Relaxed point defects in In2CdGeN4 (Pmn21)

Each is one defect in a periodic cell, named by the atoms that it adds and removes. Nearby atoms may have rearranged, and its site needn't be the most stable one. Unless it was free, the lattice is the bulk crystal's, which may come from another functional.

One interstitial N atom (Cd8Ge8In16N33, charge +3), loosely relaxed in r2SCAN+rVV10:
65
Lattice="6.9743 5.8587 -5.5674 6.9743 -5.8587 -5.5674 -6.9743 5.8587 -5.5674" pbc="T T T"
N 6.975 4.995 -14.437
In 5.198 3.88 -13.923
In 8.751 3.88 -13.922
N 6.975 1.156 -12.07
N 5.019 3.942 -11.799
N 8.931 3.942 -11.798
N 1.959 3.991 -11.818
N 1.946 9.813 -11.776
N 3.526 0.733 -11.702
N 10.423 0.733 -11.703
N 3.507 6.619 -11.703
In 1.832 1.925 -11.422
In 5.232 1.911 -11.151
In 8.718 1.911 -11.151
Ge 3.503 4.816 -11.168
In 1.744 7.768 -11.163
Cd 6.975 4.799 -11.097
N 0 2.545 -9.664
N 3.473 -1.109 -9.281
N 10.475 -1.109 -9.28
N 3.513 4.717 -9.305
N -1.109 2.036 -9.159
N 1.109 2.036 -9.158
N 5.459 1.952 -9.021
N 8.49 1.952 -9.021
N -1.541 7.744 -9.031
N 1.541 7.744 -9.031
N 6.975 -0.713 -8.938
N 0 5.147 -8.88
N 6.975 5.107 -8.894
In 5.271 -1.874 -8.397
In 8.677 -1.875 -8.397
Ge 6.975 1.066 -8.369
Cd 3.481 6.806 -8.418
Ge 0 6.936 -8.358
Cd 3.696 0.858 -8.329
Cd 10.252 0.857 -8.327
In 5.256 3.973 -8.341
In 8.694 3.973 -8.343
In -1.781 4.159 -8.309
In 1.781 4.158 -8.31
Ge 0.001 0.758 -8.102
N 6.975 -4.74 -6.518
N 6.975 1.136 -6.513
N 5.016 -1.868 -6.251
N 0.001 1.082 -6.343
N -1.959 3.937 -6.211
N 1.96 3.936 -6.211
N 5.029 3.955 -6.207
N 3.469 0.76 -6.137
In 5.143 -3.934 -5.855
Ge 3.473 -1.043 -5.601
Cd 6.975 -0.931 -5.587
In 5.232 1.908 -5.595
Ge -3.505 4.812 -5.576
Ge 3.506 4.812 -5.576
Cd 0.001 4.943 -5.61
Cd 6.975 4.924 -5.593
In -1.785 1.918 -5.527
In 1.786 1.917 -5.527
N 3.463 -1.141 -3.738
N -1.538 1.926 -3.402
N 1.538 1.926 -3.402
Cd 3.493 0.947 -2.85
Ge 0 1.029 -2.815

One interstitial N atom (Cd8Ge8In16N33, charge -1), loosely relaxed in r2SCAN+rVV10:
65
Lattice="6.9743 5.8587 -5.5674 6.9743 -5.8587 -5.5674 -6.9743 5.8587 -5.5674" pbc="T T T"
N 6.903 5.06 -14.527
In 5.203 3.918 -13.92
In 8.666 3.999 -13.938
N 6.936 1.173 -12.072
N 1.959 3.93 -11.873
N 4.993 3.954 -11.787
N 8.929 3.957 -11.801
N 1.916 9.805 -11.813
N 3.446 0.745 -11.714
N 10.443 0.761 -11.724
N 3.43 6.627 -11.7
In 1.717 1.9 -11.181
In 5.165 1.911 -11.166
In 8.715 1.906 -11.18
Ge 3.453 4.832 -11.182
Cd 6.959 4.907 -11.166
In 1.725 7.78 -11.131
N 3.484 -1.251 -9.334
N 10.457 -1.146 -9.267
N 3.495 4.835 -9.327
N 1.036 2.058 -9.187
N 5.517 1.922 -9.052
N -1.755 1.853 -9.047
N 8.491 1.905 -9.045
N -1.584 7.755 -8.997
N 1.485 7.802 -8.994
N 6.956 -0.76 -8.873
N -0.008 5.138 -8.919
N 6.932 5.063 -8.916
In 8.681 -1.992 -8.477
In 5.255 -1.951 -8.358
Cd 10.338 0.903 -8.366
Ge -0.242 0.981 -8.412
Ge 6.995 1.039 -8.366
In -1.702 3.907 -8.417
In 5.165 3.926 -8.396
In 8.676 3.932 -8.389
Ge -0.045 6.919 -8.362
Cd 3.477 6.878 -8.409
Cd 3.776 0.728 -8.344
In 1.781 4.153 -8.274
N 2.193 2.1 -8.218
N 6.956 -4.723 -6.591
N -0.131 1.07 -6.56
N 6.969 1.14 -6.5
N -1.984 3.949 -6.274
N 5.024 -1.938 -6.219
N 4.955 3.945 -6.248
N 3.566 0.699 -6.051
N 1.855 4.096 -6.095
In 1.767 1.912 -5.954
Cd 6.928 4.926 -5.66
In 5.206 -3.981 -5.623
Ge 3.499 -1.067 -5.552
Cd 7 -0.969 -5.62
In -1.806 1.911 -5.611
In 5.218 1.916 -5.571
Ge -3.517 4.803 -5.625
Ge 3.453 4.846 -5.555
Cd -0.103 4.963 -5.565
N 3.48 -1.191 -3.695
N 1.492 1.859 -3.646
N -1.542 1.904 -3.487
Cd 3.407 0.924 -2.899
Ge -0.002 1.017 -2.89

One interstitial N atom (Cd8Ge8In16N33, charge -3), loosely relaxed in r2SCAN+rVV10:
65
Lattice="6.9743 5.8587 -5.5674 6.9743 -5.8587 -5.5674 -6.9743 5.8587 -5.5674" pbc="T T T"
N 6.892 5.095 -14.508
In 5.223 3.889 -13.942
In 8.658 4.058 -13.93
Cd 3.483 6.696 -13.9
N 6.91 1.157 -12.026
N 1.888 3.985 -11.857
N 5.078 3.985 -11.853
N 8.929 3.946 -11.787
N 1.945 9.72 -11.752
N 3.482 6.501 -11.694
N 10.458 0.78 -11.579
In 8.683 1.903 -11.11
Cd 0.011 4.871 -11.106
Cd 6.957 4.87 -11.106
In 1.819 7.668 -11.065
In 1.861 1.93 -11.032
In 5.104 1.93 -11.033
Ge 3.483 4.639 -10.973
N 3.479 2.934 -9.939
N 10.458 -1.205 -9.317
N 3.484 -1.119 -9.281
N 3.487 5.307 -9.154
N -1.546 7.718 -9.06
N -1.633 1.894 -8.971
N 8.599 1.895 -8.97
N 1.453 7.873 -8.951
N 7.047 -0.76 -8.943
N 1.336 1.846 -8.884
N 5.629 1.852 -8.888
N 0.03 5.09 -8.839
N 6.939 5.092 -8.838
In 1.903 3.937 -8.484
In 5.068 3.941 -8.482
In 8.716 -1.967 -8.377
In 5.284 -1.801 -8.362
Cd 3.484 1.05 -8.448
Ge -0.138 0.998 -8.295
Ge 7.102 1 -8.297
In -1.716 3.932 -8.329
In 8.684 3.933 -8.328
Ge -0.021 6.9 -8.328
Cd 3.483 7.17 -8.208
N 7.031 -4.703 -6.458
N -0.072 1.077 -6.424
N 7.036 1.079 -6.426
N 1.964 3.943 -6.28
N 5.004 3.943 -6.279
N 5.013 -1.911 -6.219
N -1.952 3.86 -6.185
N -3.49 6.486 -6.229
N 3.483 0.739 -6.137
In 1.726 1.899 -5.655
In 5.239 1.899 -5.653
Ge 3.483 -1.048 -5.57
Ge -3.49 4.761 -5.598
Ge 3.484 4.804 -5.604
Cd 0.003 4.902 -5.646
Cd 6.963 4.901 -5.644
In 5.258 -3.955 -5.544
In -1.829 1.807 -5.496
N 3.484 -1.187 -3.71
N 1.538 1.862 -3.493
N -1.46 2.014 -3.383
Cd 3.483 0.917 -2.855
Ge 0.014 1.043 -2.761

One interstitial N atom (Cd8Ge8In16N33, charge +2, atomic moments summing to 0.7 μB), loosely relaxed in r2SCAN+rVV10:
65
Lattice="6.9743 5.8587 -5.5674 6.9743 -5.8587 -5.5674 -6.9743 5.8587 -5.5674" pbc="T T T"
N 6.969 5.097 -14.468
In 5.245 3.95 -13.933
In 8.692 3.941 -13.914
N 6.958 1.168 -12.033
N 2.183 4.149 -12.013
N 5.063 3.944 -11.783
N 8.902 3.932 -11.776
N 1.954 9.807 -11.759
N 3.503 0.72 -11.675
N 10.451 0.769 -11.667
N 3.526 6.677 -11.672
N 1.328 3.749 -11.264
In 5.206 1.899 -11.109
In 8.721 1.903 -11.113
Cd 7.028 4.908 -11.123
In 1.752 7.769 -11.11
In 1.68 1.438 -10.964
Ge 3.774 4.987 -11.042
N 3.478 -1.154 -9.255
N 10.479 -1.128 -9.298
N 3.5 4.726 -9.262
N -1.521 1.9 -8.984
N 5.441 1.899 -8.982
N 8.51 1.889 -8.969
N -1.542 7.766 -8.984
N 1.525 7.756 -8.981
N 6.928 -0.746 -8.884
N 1.554 1.849 -8.915
N 6.978 5.085 -8.879
N -0.023 5.114 -8.838
In 8.642 -1.916 -8.705
Cd 10.468 0.942 -8.383
In 1.713 3.937 -8.384
In 5.262 3.932 -8.351
In 5.223 -1.93 -8.337
Cd 3.543 0.9 -8.314
Ge -0.027 1.01 -8.31
Ge 6.974 1.045 -8.337
In -1.756 3.922 -8.325
In 8.705 3.933 -8.332
Cd 3.472 6.824 -8.333
Ge -0.008 6.919 -8.32
N 6.94 -4.781 -6.478
N -0.015 1.109 -6.46
N 6.954 1.192 -6.471
N 4.943 -1.945 -6.213
N 1.939 3.949 -6.21
N -1.947 3.951 -6.197
N 4.986 3.958 -6.236
N 3.493 0.727 -6.076
In 1.76 1.875 -5.617
In 5.162 1.966 -5.552
Ge 3.477 4.843 -5.598
Cd 6.921 4.809 -5.586
Cd -0.023 4.955 -5.632
In 5.212 -3.962 -5.55
Ge 3.431 -1.066 -5.544
In -1.708 1.958 -5.528
Ge -3.472 4.778 -5.545
Cd 6.525 -0.687 -5.437
N 3.479 -1.158 -3.684
N -1.53 1.889 -3.395
N 1.529 1.868 -3.442
Cd 3.486 0.928 -2.807
Ge -0.002 1.01 -2.78

One interstitial N atom (Cd8Ge8In16N33, charge -2, atomic moments summing to 0.8 μB), relaxed in r2SCAN+rVV10:
65
Lattice="6.9743 5.8587 -5.5674 6.9743 -5.8587 -5.5674 -6.9743 5.8587 -5.5674" pbc="T T T"
N 6.905 5.08 -14.5
In 5.227 3.885 -13.955
In 8.667 4.029 -13.924
Cd 3.483 6.702 -13.91
N 6.929 1.156 -12.035
N 1.897 3.98 -11.859
N 5.07 3.981 -11.859
N 8.929 3.944 -11.779
N 1.953 9.761 -11.756
N 3.484 0.7 -11.724
N 3.483 6.531 -11.691
N 10.458 0.765 -11.601
In 8.696 1.901 -11.111
Cd 0.005 4.885 -11.121
Cd 6.961 4.884 -11.12
In 1.809 7.704 -11.093
In 1.817 1.951 -11.038
In 5.149 1.952 -11.039
Ge 3.483 4.681 -11.05
N 3.482 3.024 -9.856
N 10.458 -1.206 -9.316
N 3.484 -1.12 -9.266
N 3.485 5.209 -9.198
N -1.623 1.889 -8.97
N 8.589 1.89 -8.97
N -1.54 7.711 -9.049
N 1.486 7.834 -8.964
N 7.036 -0.777 -8.932
N 1.354 1.833 -8.908
N 5.612 1.834 -8.909
N 0.025 5.084 -8.852
N 6.943 5.085 -8.851
In 8.713 -1.974 -8.388
In 5.275 -1.83 -8.356
Cd 3.483 1.033 -8.427
In 1.84 3.92 -8.45
In 5.127 3.92 -8.45
Ge -0.126 0.987 -8.306
Ge 7.092 0.988 -8.306
In -1.722 3.932 -8.333
In 8.69 3.933 -8.334
Ge -0.01 6.891 -8.335
Cd 3.483 7.11 -8.222
N 7.012 -4.702 -6.467
N -0.065 1.09 -6.438
N 7.031 1.091 -6.438
N 1.96 3.936 -6.271
N 5.007 3.936 -6.271
N 5.012 -1.915 -6.211
N -1.959 3.903 -6.188
N 3.483 0.739 -6.131
Ge 3.483 -1.046 -5.564
In 1.73 1.891 -5.637
In 5.236 1.891 -5.637
Ge -3.491 4.799 -5.575
Ge 3.484 4.796 -5.603
Cd 0.005 4.912 -5.634
Cd 6.963 4.911 -5.635
In 5.245 -3.959 -5.543
In -1.817 1.845 -5.525
N 3.484 -1.168 -3.7
N 1.531 1.852 -3.482
N -1.494 1.976 -3.396
Cd 3.483 0.924 -2.818
Ge 0.003 1.033 -2.767

One interstitial Cd atom (Cd9Ge8In16N32, charge +2), loosely relaxed in r2SCAN+rVV10:
65
Lattice="6.9743 5.8587 -5.5674 6.9743 -5.8587 -5.5674 -6.9743 5.8587 -5.5674" pbc="T T T"
N 6.975 5.077 -14.445
In 5.245 3.947 -13.894
In 8.706 3.948 -13.893
N 6.974 1.092 -12.065
N 4.991 3.954 -11.764
N 8.962 3.953 -11.764
N 1.984 9.858 -11.766
N 3.634 0.666 -11.732
N 10.313 0.665 -11.734
N 1.906 3.897 -11.741
N 3.457 6.586 -11.661
In 1.945 1.729 -11.245
In 5.258 1.923 -11.16
In 8.69 1.924 -11.159
Ge 3.454 4.793 -11.107
Cd 6.976 4.87 -11.122
In 1.8 7.841 -11.117
Cd 0.002 10.753 -11.13
Cd -0.01 3.232 -10.206
N 3.483 -1.117 -9.22
N 10.468 -1.116 -9.222
N 3.483 4.711 -9.248
N -1.511 1.917 -9.011
N 1.508 1.919 -9.013
N 5.42 1.95 -9.033
N 8.529 1.95 -9.032
N -1.52 7.771 -8.994
N 1.519 7.772 -8.994
N 6.975 5.118 -8.863
N 6.976 -0.702 -8.776
N 0 5.056 -8.836
In 5.24 -1.919 -8.355
In 8.712 -1.919 -8.357
Ge 6.975 1.149 -8.415
Cd 3.452 6.799 -8.422
Ge 0 6.882 -8.364
Ge -0.001 0.976 -8.301
Cd 3.51 0.959 -8.348
Cd 10.438 0.959 -8.348
In 5.25 3.974 -8.338
In 8.701 3.975 -8.338
In -1.83 3.986 -8.173
In 1.829 3.984 -8.18
N 6.975 1.481 -6.569
N 0 1.091 -6.454
N 6.976 -4.698 -6.425
N 5.074 -1.962 -6.172
N 4.993 4 -6.197
N 3.519 0.727 -6.094
N -1.926 3.876 -6.076
N 1.928 3.874 -6.081
Cd 6.986 -0.546 -6.013
In 5.03 -4.134 -5.682
In 5.176 1.981 -5.55
Ge 3.526 -1.066 -5.54
In -1.752 1.816 -5.513
In 1.753 1.816 -5.514
Ge -3.452 4.784 -5.509
Ge 3.452 4.782 -5.512
Cd 0.002 4.916 -5.509
N 3.494 -1.148 -3.681
N -1.536 1.891 -3.371
N 1.537 1.891 -3.372
Cd 3.522 0.94 -2.852
Ge 0.001 1.036 -2.737

One interstitial Ge atom (Cd8Ge9In16N32, charge +4), loosely relaxed in r2SCAN+rVV10:
65
Lattice="6.9743 5.8587 -5.5674 6.9743 -5.8587 -5.5674 -6.9743 5.8587 -5.5674" pbc="T T T"
N 6.991 5.035 -14.458
In 5.257 3.919 -13.966
In 8.767 3.985 -13.925
N 6.985 1.113 -12.037
N 1.939 10.036 -11.888
N 1.938 3.874 -11.8
N 5.096 3.917 -11.814
N 8.941 3.905 -11.79
N 3.523 0.789 -11.672
N 10.438 0.741 -11.529
In 1.573 8.085 -11.45
Ge 3.532 4.61 -11.262
N 3.196 6.52 -11.322
In 1.735 1.831 -11.155
Cd 7.008 4.907 -11.168
In 5.238 1.882 -11.115
In 8.708 1.906 -11.068
Ge 2.059 6.025 -9.735
N 3.512 -1.175 -9.326
N 3.347 4.706 -9.273
N 10.463 -1.121 -9.195
N 1.56 7.716 -9.099
N 1.501 1.791 -9.014
N 5.41 1.962 -8.988
N 0.381 5.227 -9.01
N -1.539 7.74 -9.024
N 6.983 -0.711 -8.904
N -1.547 1.867 -8.912
N 8.49 1.97 -8.909
N 6.926 5.14 -8.923
In 8.716 4.078 -8.468
In 5.271 -1.872 -8.394
In 8.678 -1.928 -8.393
Cd 3.502 0.895 -8.406
Cd 10.408 0.955 -8.383
Ge 6.933 1.069 -8.362
In -1.697 3.93 -8.391
Ge -0.014 0.955 -8.316
In 5.258 3.981 -8.314
Cd -3.474 6.796 -8.345
Ge -0.052 6.974 -8.295
In 1.76 3.656 -8.142
Cd 3.858 6.972 -8.014
N 6.919 -4.702 -6.488
N -0.067 1.12 -6.465
N 6.905 1.114 -6.489
N 5.004 -1.955 -6.253
N -1.959 3.933 -6.27
N 3.439 0.722 -6.159
N 4.982 3.944 -6.19
N 1.937 3.884 -6.074
Cd 6.912 -1.01 -5.76
Ge 3.5 -1.055 -5.61
In -1.833 1.889 -5.579
In 5.135 1.879 -5.596
Ge -3.452 4.866 -5.607
Cd -0.018 4.879 -5.575
Cd 6.905 4.973 -5.579
In 5.232 -3.942 -5.469
In 1.715 1.805 -5.502
Ge 3.47 4.79 -5.492
N 3.569 -1.121 -3.748
N -1.468 1.959 -3.485
N 1.562 1.879 -3.383
Ge 0.017 1.055 -2.777

One interstitial Ge atom (Cd8Ge9In16N32, charge +2), loosely relaxed in r2SCAN+rVV10:
65
Lattice="6.9743 5.8587 -5.5674 6.9743 -5.8587 -5.5674 -6.9743 5.8587 -5.5674" pbc="T T T"
N 7.005 5.156 -14.492
In 5.314 3.954 -13.887
In 8.697 3.963 -13.925
N 7.015 1.069 -12.069
N 5.022 3.93 -11.764
N 8.783 3.961 -11.781
N 1.977 9.769 -11.819
N 3.468 6.545 -11.66
N 10.479 0.74 -11.628
N 1.982 3.854 -11.594
In 1.897 1.643 -11.333
In 5.282 1.897 -11.178
In 8.752 1.907 -11.18
Ge 3.53 4.785 -11.055
Cd 6.92 4.949 -11.148
In 1.78 7.734 -11.121
Ge 0.49 3.669 -10.258
N 3.419 -1.051 -9.328
N 1.398 2.15 -9.17
N 3.581 4.743 -9.197
N 10.494 -1.166 -9.15
N -1.585 1.909 -8.963
N 5.433 1.937 -9.038
N 8.531 1.914 -9.045
N -1.44 7.749 -8.996
N 1.601 7.765 -8.983
N 7.043 5.107 -8.905
N 6.948 -0.743 -8.763
N 0.198 4.992 -8.774
In 5.149 -1.993 -8.582
Cd 3.492 0.985 -8.4
Ge -0.02 1.078 -8.376
Ge 6.988 1.123 -8.418
In 8.758 3.945 -8.39
Ge 0.091 6.865 -8.362
In 8.706 -1.897 -8.259
Cd 10.438 0.936 -8.347
In -1.724 3.955 -8.302
In 5.343 3.967 -8.326
Cd 3.55 6.825 -8.323
In 2.022 4.001 -8.026
N 6.968 -4.768 -6.482
N 4.69 -2.057 -6.471
N 0.065 1.17 -6.525
N 6.961 1.331 -6.54
Cd 6.293 -0.649 -6.26
N -1.92 3.891 -6.165
N 5.003 3.988 -6.188
N -3.335 6.518 -6.225
N 3.478 0.75 -6.142
N 1.98 3.936 -5.97
In 5.223 -3.933 -5.564
Ge 3.361 -1.071 -5.63
In -1.748 1.815 -5.638
Ge -3.473 4.764 -5.616
Cd 6.996 4.865 -5.597
In 1.757 1.87 -5.465
In 5.171 1.995 -5.538
Cd 0.001 4.906 -5.52
Ge 3.525 4.85 -5.434
N 3.542 -1.157 -3.767
N -1.488 1.845 -3.504
N 1.574 1.912 -3.325
Cd 3.572 0.924 -2.9
Ge 0.021 1.019 -2.774

One interstitial Ge atom (Cd8Ge9In16N32, charge +3, atomic moments summing to 0.8 μB), loosely relaxed in r2SCAN+rVV10:
65
Lattice="6.9743 5.8587 -5.5674 6.9743 -5.8587 -5.5674 -6.9743 5.8587 -5.5674" pbc="T T T"
N 6.986 5.033 -14.461
In 5.238 3.95 -13.917
In 8.735 3.932 -13.937
N 6.961 1.182 -11.944
N 1.948 9.939 -11.852
N 1.974 3.927 -11.823
N 5.064 3.948 -11.765
N 8.941 3.926 -11.801
N 3.509 0.774 -11.669
N 10.445 0.747 -11.604
N 3.491 6.626 -11.644
In 1.769 7.933 -11.402
Ge 3.534 4.79 -11.256
In 1.755 1.885 -11.173
Cd 7.007 4.921 -11.177
In 5.183 1.924 -11.077
In 8.743 1.924 -11.067
Ge 1.663 5.816 -9.75
N 3.481 -1.194 -9.32
N 3.282 4.794 -9.287
N 10.475 -1.111 -9.222
N 1.545 1.791 -9.037
N -1.498 1.88 -8.971
N 5.392 1.967 -8.959
N 1.532 7.619 -9.024
N -1.561 7.764 -8.98
N 6.961 -0.708 -8.873
N 8.501 1.953 -8.932
N 6.922 5.135 -8.924
N 0.162 5.133 -8.74
In 5.245 -1.902 -8.416
In 8.695 -1.904 -8.417
Cd 3.509 0.86 -8.376
Cd 10.468 0.965 -8.379
Ge 6.941 1.092 -8.36
In -1.709 3.921 -8.389
In 8.692 4.038 -8.429
Ge 0.014 0.964 -8.35
In 5.223 4.001 -8.332
Cd -3.485 6.775 -8.342
Cd 3.715 6.922 -8.18
Ge -0.114 6.979 -8.187
In 1.769 3.617 -8.09
N 6.956 -4.717 -6.486
N 0.036 1.141 -6.499
N 6.95 1.171 -6.489
N 4.986 -1.971 -6.265
N -1.941 3.963 -6.259
N 4.991 3.958 -6.206
N 3.506 0.729 -6.125
N 1.947 3.897 -6.042
Cd 6.874 -1.003 -5.89
Ge 3.498 -1.057 -5.596
In -1.72 1.919 -5.613
In 5.196 1.913 -5.567
Ge -3.461 4.846 -5.605
Cd -0.016 4.919 -5.566
Cd 6.945 4.936 -5.587
In 5.232 -3.972 -5.524
In 1.777 1.807 -5.483
Ge 3.49 4.815 -5.508
N 3.531 -1.143 -3.734
N -1.478 1.938 -3.482
N 1.556 1.888 -3.374
Ge 0.008 1.052 -2.774

One interstitial In atom (Cd8Ge8In17N32, charge +3), loosely relaxed in r2SCAN+rVV10:
65
Lattice="6.9743 5.8587 -5.5674 6.9743 -5.8587 -5.5674 -6.9743 5.8587 -5.5674" pbc="T T T"
N 6.975 5.085 -14.448
In 5.252 3.94 -13.894
In 8.698 3.94 -13.893
N 6.974 1.044 -12.091
N 4.976 3.948 -11.765
N 8.976 3.947 -11.764
N 1.984 9.873 -11.759
N 1.865 3.874 -11.698
N 3.451 6.578 -11.67
In 2.003 1.684 -11.263
In 11.947 1.677 -11.27
In 5.281 1.919 -11.174
In 8.667 1.919 -11.174
Ge 3.443 4.788 -11.096
Cd 6.975 4.867 -11.11
In 1.803 7.853 -11.121
Cd 0.002 10.767 -11.131
In -0.01 3.231 -10.257
N 3.477 -1.103 -9.203
N 10.474 -1.103 -9.207
N 3.478 4.71 -9.242
N -1.461 1.973 -9.067
N 1.456 1.975 -9.069
N 5.416 1.963 -9.047
N 8.532 1.964 -9.047
N -1.514 7.76 -9.002
N 1.512 7.761 -9.002
N -0.001 4.991 -8.873
N 6.975 5.139 -8.836
N 6.976 -0.692 -8.739
Cd 3.507 0.977 -8.353
Cd 10.441 0.977 -8.354
Ge 6.974 1.176 -8.428
Cd 3.442 6.799 -8.434
Ge 0 6.853 -8.391
In 5.234 -1.917 -8.348
In 8.719 -1.918 -8.35
Ge -0.001 0.978 -8.305
In 5.251 3.984 -8.333
In 8.7 3.984 -8.333
In -1.847 3.994 -8.135
In 1.844 3.993 -8.143
N 6.975 1.528 -6.583
N 0 1.088 -6.461
N 6.976 -4.62 -6.384
N 4.994 4.015 -6.19
N -3.297 6.496 -6.18
N 3.294 6.494 -6.184
N 5.115 -1.986 -6.128
Cd 6.987 -0.503 -6.099
N 3.525 0.717 -6.102
N 1.923 3.849 -6.055
N -1.921 3.852 -6.048
In 5.173 1.992 -5.554
Ge 3.536 -1.072 -5.528
In -1.751 1.792 -5.497
In 1.753 1.791 -5.499
Ge -3.443 4.77 -5.494
Ge 3.443 4.767 -5.498
Cd 0.003 4.897 -5.482
N 3.499 -1.149 -3.673
N -1.542 1.896 -3.352
N 1.542 1.896 -3.354
Cd 3.531 0.94 -2.864
Ge 0.001 1.058 -2.715

One interstitial In atom (Cd8Ge8In17N32, charge +1), loosely relaxed in r2SCAN+rVV10:
65
Lattice="6.9743 5.8587 -5.5674 6.9743 -5.8587 -5.5674 -6.9743 5.8587 -5.5674" pbc="T T T"
N 6.99 5.098 -14.479
In 5.276 3.945 -13.909
In 8.704 3.947 -13.904
N 6.988 1.098 -12.078
N 1.926 3.875 -11.761
N 5.005 3.958 -11.785
N 8.978 3.955 -11.782
N 2.001 9.851 -11.787
N 3.465 6.577 -11.692
In 1.963 1.709 -11.277
In 5.263 1.927 -11.192
In 8.714 1.925 -11.19
Ge 3.468 4.788 -11.124
Cd 6.991 4.863 -11.144
In 1.809 7.832 -11.135
In 0.004 3.352 -10.214
N 3.495 4.716 -9.265
N 3.471 -1.09 -9.226
N 10.51 -1.088 -9.229
N -1.449 1.986 -9.076
N 1.469 1.989 -9.077
N 5.42 1.963 -9.07
N 8.555 1.964 -9.069
N -1.497 7.764 -9.013
N 1.523 7.766 -9.013
N 6.988 5.127 -8.887
N 6.991 -0.684 -8.775
N 0.014 5.004 -8.753
Ge 6.988 1.19 -8.465
In 5.233 -1.919 -8.393
In 8.75 -1.925 -8.402
Cd 3.5 0.991 -8.377
Cd 10.473 0.99 -8.373
In 5.267 3.983 -8.356
In 8.712 3.985 -8.36
Cd 3.466 6.81 -8.45
Ge 0.014 6.865 -8.374
Ge 0.012 0.993 -8.329
In -1.851 3.996 -8.131
In 1.877 3.995 -8.135
N 6.989 1.53 -6.614
N 0.012 1.093 -6.486
N 6.987 -4.699 -6.435
N 5.087 -1.984 -6.185
Cd 7.019 -0.545 -6.243
N 5.005 3.987 -6.217
N -3.318 6.505 -6.198
N 3.342 6.5 -6.205
N 3.537 0.715 -6.128
N -1.918 3.867 -6.044
N 1.949 3.862 -6.047
In 5.032 -4.153 -5.714
Ge 3.542 -1.072 -5.557
In 5.193 1.964 -5.569
Cd 6.989 4.883 -5.592
In -1.741 1.798 -5.526
In 1.77 1.793 -5.529
Ge -3.449 4.78 -5.511
Ge 3.479 4.777 -5.515
Cd 0.016 4.918 -5.528
N 3.511 -1.14 -3.698
N -1.518 1.893 -3.389
N 1.547 1.889 -3.392
Cd 3.536 0.95 -2.877
Ge 0.014 1.039 -2.747

One interstitial In atom (Cd8Ge8In17N32, charge +2, atomic moments summing to 0.7 μB), loosely relaxed in r2SCAN+rVV10:
65
Lattice="6.9743 5.8587 -5.5674 6.9743 -5.8587 -5.5674 -6.9743 5.8587 -5.5674" pbc="T T T"
N 6.989 5.097 -14.476
In 5.274 3.942 -13.911
In 8.704 3.944 -13.908
N 6.988 1.086 -12.087
N 4.997 3.957 -11.786
N 8.986 3.954 -11.784
N 1.998 9.856 -11.786
N 1.904 3.878 -11.747
N 3.464 6.58 -11.691
In 1.969 1.705 -11.279
In 5.27 1.927 -11.195
In 8.708 1.924 -11.194
Ge 3.461 4.791 -11.123
Cd 6.991 4.866 -11.145
In 1.807 7.836 -11.138
In 0.005 3.342 -10.214
N 3.492 4.715 -9.264
N 3.473 -1.091 -9.223
N 10.506 -1.089 -9.226
N -1.446 1.989 -9.082
N 1.468 1.992 -9.083
N 5.422 1.967 -9.072
N 8.554 1.966 -9.071
N -1.498 7.76 -9.017
N 1.523 7.763 -9.016
N 6.989 5.131 -8.883
N 6.991 -0.685 -8.772
N 0.013 4.994 -8.768
Ge 6.988 1.192 -8.467
In 5.234 -1.921 -8.394
In 8.748 -1.925 -8.402
Cd 3.508 0.988 -8.377
Cd 10.467 0.988 -8.374
In 5.267 3.986 -8.358
In 8.712 3.987 -8.359
Cd 3.462 6.806 -8.449
Ge 0.014 6.86 -8.384
Ge 0.012 0.993 -8.332
In -1.854 3.994 -8.129
In 1.88 3.994 -8.133
N 6.989 1.525 -6.614
N 0.014 1.096 -6.487
N 6.988 -4.679 -6.43
Cd 7.011 -0.547 -6.256
N 5.109 -1.981 -6.173
N 5.008 3.995 -6.217
N -3.314 6.507 -6.193
N 3.34 6.504 -6.2
N 3.539 0.718 -6.127
N -1.918 3.863 -6.043
N 1.948 3.86 -6.046
In 5.03 -4.159 -5.715
Ge 3.548 -1.069 -5.555
In 5.196 1.971 -5.571
Cd 6.99 4.89 -5.59
In -1.74 1.794 -5.523
In 1.77 1.791 -5.525
Ge -3.449 4.78 -5.51
Ge 3.479 4.778 -5.514
Cd 0.016 4.915 -5.526
N 3.513 -1.142 -3.697
N -1.522 1.892 -3.384
N 1.552 1.889 -3.386
Cd 3.539 0.946 -2.876
Ge 0.014 1.044 -2.746

N in place of one Cd atom (Cd7Ge8In16N33, charge +1), loosely relaxed in r2SCAN+rVV10:
64
Lattice="6.9743 5.8587 -5.5674 6.9743 -5.8587 -5.5674 -6.9743 5.8587 -5.5674" pbc="T T T"
N 6.977 5.094 -14.447
In 5.264 3.933 -13.927
In 8.689 3.933 -13.928
Cd 3.534 6.804 -13.904
N 1.946 3.966 -11.884
N 5.029 3.909 -11.788
N 8.925 3.907 -11.79
N 3.458 0.739 -11.7
N 10.497 0.738 -11.701
N 3.498 6.602 -11.655
N 1.879 9.799 -11.74
N 6.978 0.735 -11.557
In 1.744 1.932 -11.165
Ge 3.482 4.809 -11.163
Cd 6.977 4.928 -11.154
In 1.747 7.737 -11.155
In 5.11 1.906 -11.064
In 8.845 1.906 -11.063
Cd 0.004 10.825 -11.134
N 6.976 -0.452 -9.519
N 3.462 -1.119 -9.277
N 10.492 -1.119 -9.277
N 3.46 4.692 -9.305
N -1.523 1.904 -9.027
N 1.527 1.905 -9.027
N 5.387 1.982 -8.954
N 8.566 1.981 -8.955
N 0.003 5.026 -8.916
N 6.977 5.122 -8.903
N -1.498 7.709 -8.909
N 1.504 7.708 -8.909
In 5.212 -1.929 -8.47
In 8.741 -1.928 -8.473
Ge 0.002 1.036 -8.373
Ge 6.977 1.202 -8.429
Ge 0.003 6.759 -8.362
Cd 3.506 6.768 -8.401
Cd 3.444 0.946 -8.338
In -1.729 3.925 -8.298
In 1.734 3.926 -8.297
In 5.224 4.018 -8.324
In 8.729 4.017 -8.324
N 6.976 1.054 -6.566
N 6.977 -4.697 -6.512
N 0.002 1.121 -6.51
N 5.035 -1.893 -6.315
N -2.097 3.893 -6.247
N 2.106 3.889 -6.247
N 5.103 3.94 -6.172
N 3.482 0.741 -6.089
In 5.236 -3.928 -5.597
Ge 3.497 -1.052 -5.595
Cd 6.978 -0.993 -5.603
In -1.731 1.941 -5.609
In 1.736 1.939 -5.608
In 5.229 1.878 -5.588
Ge -3.53 4.797 -5.585
Ge 3.537 4.797 -5.585
N 0.002 5.419 -5.321
N 3.518 -1.167 -3.737
N -1.52 1.909 -3.46
N 1.526 1.908 -3.46
Cd 3.474 0.91 -2.833
Ge 0.003 1.048 -2.8
